Relaxed structures from a DFT study of atomic N adsorbed on bare AlN(10-10)

They can include metastable forms and reference structures, such as a clean host or a free molecule. Learned potentials proposed many of the starting structures, and made any amorphous part.

A slab (Al48N49, net moment 1 μB), relaxed in r2SCAN+rVV10 with the first 48 atoms held:
97
Lattice="10.556 0 0 -4.6852 8.7729 0 0 0 26" pbc="T T F"
N 8.3 0.931 5.001
N 0.482 2.393 5
N 3.22 3.856 5
N 5.958 5.318 5
N -1.861 6.78 5
N 0.877 8.242 5
Al 1.306 0.851 5.201
Al 4.044 2.313 5.201
Al 6.782 3.775 5.202
Al -1.037 5.237 5.201
Al 1.701 6.699 5.201
Al 4.439 8.161 5.201
Al 6.656 0.716 5.763
N 3.024 0.928 5.84
Al -1.162 2.178 5.763
N 5.762 2.39 5.841
Al 1.576 3.64 5.763
N -2.057 3.853 5.841
Al 4.313 5.102 5.763
N 0.681 5.315 5.84
Al -3.505 6.564 5.763
N 3.419 6.777 5.84
Al -0.767 8.026 5.763
N -4.399 8.239 5.84
N 6.92 0.221 7.64
N -0.898 1.683 7.64
N 1.84 3.146 7.64
N 4.577 4.608 7.64
N -3.241 6.07 7.64
N -0.503 7.532 7.64
Al -0.009 0.019 7.68
Al 2.728 1.482 7.68
Al 5.466 2.944 7.681
Al -2.352 4.406 7.681
Al 0.386 5.868 7.68
Al 3.123 7.33 7.68
Al 5.277 0.003 8.512
N 1.644 0.218 8.535
Al 8.015 1.465 8.512
N 4.381 1.681 8.535
Al 0.197 2.927 8.512
N 7.119 3.143 8.536
Al 2.934 4.389 8.512
N -0.699 4.605 8.535
Al 5.673 5.851 8.512
N 2.038 6.067 8.535
Al -2.146 7.314 8.512
N 4.777 7.529 8.535
Al 1.367 0.737 10.336
N 8.29 0.946 10.325
Al 4.108 2.195 10.344
N 0.472 2.412 10.322
Al 6.84 3.662 10.345
N 3.213 3.872 10.325
Al -0.976 5.123 10.344
N 5.95 5.343 10.324
Al 1.762 6.588 10.344
N -1.871 6.799 10.319
Al 4.501 8.042 10.344
N 0.861 8.262 10.324
Al 6.634 0.747 11.183
N 3.002 0.951 11.219
Al 9.372 2.214 11.172
N 5.748 2.413 11.218
Al 1.558 3.678 11.172
N 8.486 3.872 11.21
Al 4.3 5.138 11.183
N 0.672 5.337 11.21
Al -3.511 6.599 11.197
N 3.407 6.801 11.217
Al -0.793 8.051 11.197
N -4.406 8.27 11.219
N 6.932 0.192 13.024
N -0.881 1.661 13.019
N 1.848 3.119 13.019
N 4.595 4.581 13.024
N 7.325 6.032 13.004
N -0.477 7.503 13.004
Al 2.777 1.469 13.054
Al 5.487 2.905 13.097
Al 8.21 4.364 13.081
Al 0.417 5.84 13.081
Al 3.143 7.291 13.097
Al 5.844 8.744 13.054
Al 0.124 3.063 13.649
Al 5.211 0.104 13.672
Al 7.954 1.573 13.664
Al 2.879 4.5 13.664
Al 5.625 5.962 13.672
N 1.67 0.168 13.803
N -0.7 4.606 13.839
Al -2.123 7.27 13.823
N 4.39 1.655 13.853
N 7.132 3.113 13.856
N 2.056 6.04 13.856
N 4.792 7.507 13.852
N -2.738 8.42 15.152

A slab (Al48N49, net moment 3 μB), relaxed in r2SCAN+rVV10 with the first 48 atoms held:
97
Lattice="10.556 0 0 -4.6852 8.7729 0 0 0 26" pbc="T T F"
N 8.3 0.931 5.001
N 0.482 2.393 5
N 3.22 3.856 5
N 5.958 5.318 5
N -1.861 6.78 5
N 0.877 8.242 5
Al 1.306 0.851 5.201
Al 4.044 2.313 5.201
Al 6.782 3.775 5.202
Al -1.037 5.237 5.201
Al 1.701 6.699 5.201
Al 4.439 8.161 5.201
Al 6.656 0.716 5.763
N 3.024 0.928 5.84
Al -1.162 2.178 5.763
N 5.762 2.39 5.841
Al 1.576 3.64 5.763
N -2.057 3.853 5.841
Al 4.313 5.102 5.763
N 0.681 5.315 5.84
Al -3.505 6.564 5.763
N 3.419 6.777 5.84
Al -0.767 8.026 5.763
N -4.399 8.239 5.84
N 6.92 0.221 7.64
N -0.898 1.683 7.64
N 1.84 3.146 7.64
N 4.577 4.608 7.64
N -3.241 6.07 7.64
N -0.503 7.532 7.64
Al -0.009 0.019 7.68
Al 2.728 1.482 7.68
Al 5.466 2.944 7.681
Al -2.352 4.406 7.681
Al 0.386 5.868 7.68
Al 3.123 7.33 7.68
Al 5.277 0.003 8.512
N 1.644 0.218 8.535
Al 8.015 1.465 8.512
N 4.381 1.681 8.535
Al 0.197 2.927 8.512
N 7.119 3.143 8.536
Al 2.934 4.389 8.512
N -0.699 4.605 8.535
Al 5.673 5.851 8.512
N 2.038 6.067 8.535
Al -2.146 7.314 8.512
N 4.777 7.529 8.535
Al 1.365 0.734 10.35
N 8.293 0.945 10.31
Al 4.092 2.198 10.331
N 0.468 2.404 10.33
Al 6.841 3.663 10.332
N 3.206 3.884 10.324
Al -0.968 5.133 10.331
N 5.946 5.34 10.322
Al 1.765 6.585 10.35
N -1.877 6.807 10.324
Al 4.496 8.053 10.338
N 0.875 8.26 10.33
Al 6.662 0.746 11.198
N 3.008 0.953 11.221
Al 9.364 2.189 11.198
N 5.753 2.393 11.173
Al 1.552 3.669 11.189
N -2.054 3.861 11.173
Al 4.302 5.147 11.201
N 0.669 5.342 11.222
Al 7.019 6.598 11.201
N 3.413 6.825 11.249
Al -0.779 8.062 11.189
N 6.12 8.27 11.249
N 6.96 0.282 13.048
N 9.584 1.683 13.048
Al 5.404 2.828 12.976
N 1.848 3.118 13.036
Al -2.222 4.394 12.976
N 4.558 4.52 12.965
N -3.158 6.038 12.966
N -0.486 7.511 13.036
Al 0.01 0.055 13.079
Al 2.742 1.443 13.102
Al 0.409 5.836 13.102
Al 3.082 7.333 13.079
Al 5.247 0.099 13.7
Al 0.133 3.004 13.7
Al 2.877 4.516 13.656
Al -2.219 7.432 13.659
N 6.977 3.41 13.812
N 1.631 0.204 13.863
N 4.388 1.627 13.859
N -0.658 4.568 13.859
Al 6.045 5.153 13.873
N 2.057 6.068 13.863
Al 7.889 1.702 14.034
N 4.79 7.503 13.954
N 5.247 6.646 14.79
